Relaxed surfaces of ZrTaN3 (Pnma)

Miller indices refer to the conventional cell with roughly a = 5.8 Å, b = 3.1 Å, c = 12.2 Å. A slab's termination, or an adsorbate's site, needn't be the most stable one. Unless it was free, the lattice is the bulk crystal's, which may come from another functional.

A (100) slab (24 N, 8 Ta and 8 Zr atoms), relaxed in r2SCAN:
40
Lattice="3.0949 0 0 0 12.0882 0 0 0 26.1015" pbc="T T F"
N 0.774 7.596 7.715
N 0.774 2.298 8.031
N 2.321 11.275 8.052
Zr 0.774 9.689 8.408
Ta 2.321 6.8 8.722
Ta 0.774 0.555 8.832
Zr 2.321 3.382 9.015
N 0.774 5.184 9.012
N 2.321 8.708 9.558
N 2.321 1.138 10.035
N 0.774 10.79 10.488
N 0.774 3.385 10.805
N 2.321 6.662 10.868
Zr 0.774 8.431 11.233
Ta 0.774 5.255 11.472
Ta 2.321 11.421 11.652
Zr 2.321 2.415 12.029
N 0.774 0.74 12.301
N 2.321 9.441 12.352
N 2.321 4.725 12.705
N 0.774 7.363 13.397
N 0.774 2.648 13.749
N 2.321 11.348 13.8
Zr 0.774 9.673 14.073
Ta 0.774 0.667 14.45
Ta 2.321 6.833 14.629
Zr 2.321 3.657 14.869
N 0.774 5.426 15.233
N 2.321 8.703 15.296
N 2.321 1.298 15.614
N 0.774 10.95 16.067
N 0.774 3.38 16.543
N 2.321 6.904 17.09
Zr 0.774 8.706 17.086
Ta 2.321 11.533 17.269
Ta 0.774 5.288 17.38
Zr 2.321 2.399 17.693
N 0.774 0.813 18.049
N 2.321 9.791 18.071
N 2.321 4.492 18.387
